Relaxed structures: P42/mnm MnO2(110) on Pnma YF3(010)

3 cells of MnO2(110) on 2 of YF3(010), with [1-10] along [100]; the film is strained by +2.8% and +1.1% in the plane and −0.2% along its normal. The learned potential PET-MAD placed the film on the substrate, for up to three pairs of terminations. DFT then relaxed up to 6 Å on each side of the interface, with the rest of the substrate held and the rest of the film rigid, and the same atoms of each slab alone.

The interface (72 F, 42 Mn, 84 O and 24 Y atoms), relaxed in r2SCAN+rVV10:
222
Lattice="0 6.3697 0 -8.6792 0 0 0 0 56" pbc="T T F"
F -4.939 1.006 7.057
F -0.599 1.006 7.057
F -5.91 4.191 7.057
F -1.571 4.191 7.057
F -6.954 0.131 8.281
F -2.614 0.131 8.281
Y -6.168 2.375 8.325
Y -1.828 2.375 8.325
F -8.231 3.318 8.281
F -3.891 3.318 8.281
Y -4.68 5.559 8.324
Y -0.341 5.559 8.324
F -4.889 1.052 9.641
F -0.55 1.052 9.641
F -5.959 4.237 9.643
F -1.619 4.237 9.643
F -7.028 2.14 10.476
F -2.689 2.14 10.476
F -8.159 5.327 10.476
F -3.819 5.327 10.476
Y -8.407 0.836 11.768
Y -4.067 0.836 11.768
F -4.709 3.051 11.777
F -0.369 3.051 11.777
Y -6.786 4.021 11.768
Y -2.446 4.021 11.768
F -6.138 6.234 11.778
F -1.799 6.234 11.778
F -7.02 2.127 13.056
F -2.68 2.127 13.056
F -8.169 5.311 13.056
F -3.829 5.311 13.056
F -4.85 1.058 13.919
F -0.511 1.058 13.919
F -5.999 4.243 13.919
F -1.659 4.243 13.919
F -6.879 0.134 15.197
F -2.539 0.134 15.197
Y -6.238 2.351 15.197
Y -1.898 2.351 15.197
F -8.31 3.319 15.197
F -3.97 3.319 15.197
Y -4.611 5.535 15.197
Y -0.272 5.535 15.197
F -4.85 1.058 16.474
F -0.511 1.058 16.474
F -5.999 4.243 16.474
F -1.659 4.243 16.474
F -7.02 2.127 17.337
F -2.68 2.127 17.337
F -8.169 5.311 17.337
F -3.829 5.311 17.337
Y -8.408 0.834 18.614
Y -4.068 0.834 18.614
F -4.709 3.051 18.614
F -0.369 3.051 18.614
Y -6.781 4.019 18.614
Y -2.441 4.019 18.614
F -6.14 6.236 18.614
F -1.801 6.236 18.614
F -7.02 2.127 19.891
F -2.68 2.127 19.891
F -8.169 5.311 19.891
F -3.829 5.311 19.891
F -4.85 1.058 20.754
F -0.511 1.058 20.754
F -5.999 4.243 20.754
F -1.659 4.243 20.754
F -6.857 0.145 22.002
Y -1.889 2.388 22.025
F -8.294 3.321 22.044
F -3.96 3.306 22.042
Y -4.609 5.501 22.046
Y -0.262 5.543 22.05
F -2.545 0.152 22.086
Y -6.258 2.341 22.053
F -4.837 1.056 23.278
F -0.486 1.124 23.273
F -5.994 4.177 23.337
F -1.607 4.246 23.368
F -8.028 5.473 24.081
F -2.557 2.136 24.236
F -3.834 5.224 24.22
F -6.94 2.073 24.434
Y -4.015 0.824 25.303
F -0.221 3.24 25.439
Y -0.012 0.961 25.459
F -4.557 3.058 25.547
F -2.021 6.094 25.521
Y -6.817 4.138 25.566
F -5.842 6.059 25.626
Y -2.349 3.915 25.729
F -8.38 5.523 26.41
F -1.83 1.84 26.68
F -7.277 1.508 27.154
F -4.36 1.223 27.333
O -7.101 4.244 27.885
O -4.245 4.42 27.88
O -1.495 4.364 27.854
O -0.003 0.032 28.949
O -5.792 0 29.043
O -2.839 0.013 29.039
Mn -8.647 4.397 29.013
Mn -7.218 1.251 29.067
O -5.741 2.45 29.148
O -2.876 2.455 29.145
O -0.019 2.469 29.062
Mn -5.723 4.391 29.062
Mn -2.865 4.417 29.083
Mn -4.33 1.213 29.167
Mn -1.449 1.249 29.193
O -7.221 4.428 30.268
O -4.304 4.448 30.316
O -1.376 4.439 30.282
O -7.219 1.193 30.941
O -4.311 1.177 30.991
O -1.414 1.187 30.978
Mn -7.204 4.397 32.137
Mn -1.407 4.397 32.145
Mn -8.635 1.208 32.177
Mn -5.766 1.204 32.164
Mn -2.871 1.204 32.195
O -8.646 3.148 32.161
O -5.76 3.149 32.151
O -2.858 3.15 32.155
Mn -4.309 4.395 32.151
O -8.644 5.639 32.183
O -5.764 5.637 32.176
O -2.856 5.636 32.183
O -7.204 1.208 33.359
O -4.311 1.208 33.359
O -1.418 1.208 33.359
O -7.204 4.393 34.044
O -4.311 4.393 34.044
O -1.418 4.393 34.044
Mn -7.204 1.208 35.246
Mn -4.311 1.208 35.246
Mn -1.417 1.208 35.246
O -8.65 2.446 35.246
O -5.757 2.446 35.246
O -2.864 2.446 35.246
Mn -8.65 4.392 35.246
Mn -5.757 4.392 35.246
Mn -2.864 4.392 35.246
O -8.65 6.339 35.246
O -5.757 6.339 35.246
O -2.864 6.339 35.246
O -7.204 4.393 36.449
O -4.311 4.393 36.449
O -1.418 4.393 36.449
O -7.204 1.208 37.134
O -4.311 1.208 37.134
O -1.418 1.208 37.134
Mn -8.65 1.208 38.336
Mn -5.757 1.208 38.336
Mn -2.864 1.208 38.336
O -8.65 3.154 38.336
O -5.757 3.154 38.336
O -2.864 3.154 38.336
Mn -7.204 4.393 38.336
Mn -4.311 4.393 38.336
Mn -1.417 4.393 38.336
O -8.65 5.631 38.336
O -5.757 5.631 38.336
O -2.864 5.631 38.336
O -7.204 1.208 39.539
O -4.311 1.208 39.539
O -1.418 1.208 39.539
O -7.204 4.393 40.224
O -4.311 4.393 40.224
O -1.418 4.393 40.224
Mn -7.204 1.208 41.426
Mn -4.311 1.208 41.426
Mn -1.417 1.208 41.426
O -8.65 2.446 41.426
O -5.757 2.446 41.426
O -2.864 2.446 41.426
Mn -8.65 4.392 41.426
Mn -5.757 4.392 41.426
Mn -2.864 4.392 41.426
O -8.65 6.339 41.426
O -5.757 6.339 41.426
O -2.864 6.339 41.426
O -7.204 4.393 42.629
O -4.311 4.393 42.629
O -1.418 4.393 42.629
O -7.204 1.208 43.314
O -4.311 1.208 43.314
O -1.418 1.208 43.314
Mn -8.651 1.206 44.471
Mn -5.758 1.206 44.471
Mn -2.864 1.206 44.471
O -8.651 3.142 44.522
O -5.758 3.142 44.522
O -2.865 3.142 44.522
O -8.651 5.64 44.524
O -5.758 5.64 44.524
O -2.865 5.64 44.524
Mn -7.205 4.391 44.574
Mn -4.312 4.391 44.574
Mn -1.418 4.391 44.574
O -7.204 1.208 45.701
O -4.311 1.208 45.701
O -1.418 1.208 45.701
O -7.205 4.39 46.445
O -4.312 4.39 46.445
O -1.419 4.39 46.445
Mn -7.205 1.207 47.507
Mn -4.312 1.207 47.507
Mn -1.419 1.207 47.507
O -8.651 0.036 47.78
O -5.758 0.036 47.78
O -2.865 0.036 47.78
O -8.652 2.376 47.785
O -5.759 2.376 47.785
O -2.866 2.376 47.785
Mn -8.653 4.391 47.798
Mn -5.76 4.391 47.798
Mn -2.867 4.391 47.798
O -7.207 4.395 48.87
O -4.314 4.395 48.87
O -1.421 4.395 48.87

The strained slab of P42/mnm MnO2(110) alone (42 Mn and 84 O atoms), relaxed in r2SCAN+rVV10:
126
Lattice="0 6.3697 0 -8.6792 0 0 0 0 34.56" pbc="T T F"
O -7.204 4.394 6.849
O -4.311 4.394 6.849
O -1.418 4.394 6.849
O -8.651 0.013 7.894
O -5.758 0.013 7.894
O -2.865 0.013 7.894
O -8.651 2.404 7.893
O -5.758 2.404 7.893
O -2.865 2.404 7.893
Mn -8.651 4.394 7.95
Mn -5.758 4.394 7.95
Mn -2.865 4.394 7.95
Mn -7.204 1.209 8.119
Mn -4.311 1.209 8.119
Mn -1.418 1.209 8.119
O -7.204 4.393 9.237
O -4.311 4.393 9.237
O -1.418 4.393 9.237
O -7.204 1.21 9.904
O -4.311 1.21 9.904
O -1.418 1.21 9.904
Mn -8.651 1.21 11.133
Mn -5.758 1.21 11.133
Mn -2.865 1.21 11.133
O -8.651 3.141 11.103
O -5.758 3.141 11.102
O -2.865 3.141 11.102
Mn -7.204 4.394 11.064
Mn -4.311 4.394 11.063
Mn -1.418 4.394 11.064
O -8.651 5.647 11.102
O -5.758 5.647 11.101
O -2.865 5.647 11.101
O -7.204 1.21 12.302
O -4.311 1.21 12.302
O -1.418 1.21 12.302
O -7.204 4.395 12.988
O -4.311 4.395 12.988
O -1.418 4.395 12.988
Mn -7.204 1.21 14.19
Mn -4.311 1.21 14.19
Mn -1.418 1.21 14.19
O -8.65 2.448 14.19
O -5.757 2.448 14.19
O -2.864 2.448 14.19
Mn -8.651 4.395 14.19
Mn -5.758 4.395 14.19
Mn -2.865 4.395 14.19
O -8.651 6.341 14.189
O -5.758 6.341 14.189
O -2.865 6.341 14.189
O -7.204 4.395 15.392
O -4.311 4.395 15.392
O -1.418 4.395 15.392
O -7.204 1.21 16.078
O -4.311 1.21 16.078
O -1.418 1.21 16.078
Mn -8.651 1.21 17.28
Mn -5.758 1.21 17.28
Mn -2.865 1.21 17.28
O -8.651 3.156 17.279
O -5.758 3.156 17.279
O -2.865 3.156 17.279
Mn -7.204 4.395 17.28
Mn -4.311 4.395 17.28
Mn -1.418 4.395 17.28
O -8.65 5.633 17.279
O -5.757 5.633 17.279
O -2.864 5.633 17.279
O -7.204 1.21 18.482
O -4.311 1.21 18.482
O -1.418 1.21 18.482
O -7.204 4.395 19.168
O -4.311 4.395 19.168
O -1.418 4.395 19.168
Mn -7.204 1.21 20.37
Mn -4.311 1.21 20.37
Mn -1.418 1.21 20.37
O -8.65 2.448 20.369
O -5.757 2.448 20.369
O -2.864 2.448 20.369
Mn -8.651 4.395 20.37
Mn -5.758 4.395 20.37
Mn -2.865 4.395 20.37
O -8.651 6.341 20.369
O -5.758 6.341 20.369
O -2.865 6.341 20.369
O -7.204 4.395 21.572
O -4.311 4.395 21.572
O -1.418 4.395 21.572
O -7.204 1.21 22.257
O -4.311 1.21 22.257
O -1.418 1.21 22.257
Mn -8.651 1.208 23.414
Mn -5.758 1.208 23.414
Mn -2.865 1.208 23.414
O -8.651 3.145 23.465
O -5.758 3.145 23.465
O -2.865 3.145 23.465
Mn -7.205 4.394 23.517
Mn -4.312 4.394 23.517
Mn -1.419 4.394 23.517
O -8.651 5.643 23.468
O -5.758 5.643 23.468
O -2.865 5.643 23.468
O -7.205 1.21 24.644
O -4.311 1.21 24.644
O -1.418 1.21 24.644
O -7.205 4.392 25.389
O -4.312 4.392 25.389
O -1.419 4.392 25.389
Mn -7.206 1.209 26.45
Mn -4.313 1.209 26.45
Mn -1.42 1.209 26.45
O -8.652 0.039 26.724
O -5.758 0.039 26.724
O -2.865 0.039 26.724
O -8.653 2.378 26.729
O -5.76 2.378 26.729
O -2.867 2.378 26.729
Mn -8.654 4.393 26.741
Mn -5.761 4.393 26.741
Mn -2.868 4.393 26.741
O -7.208 4.397 27.813
O -4.315 4.397 27.813
O -1.422 4.397 27.813
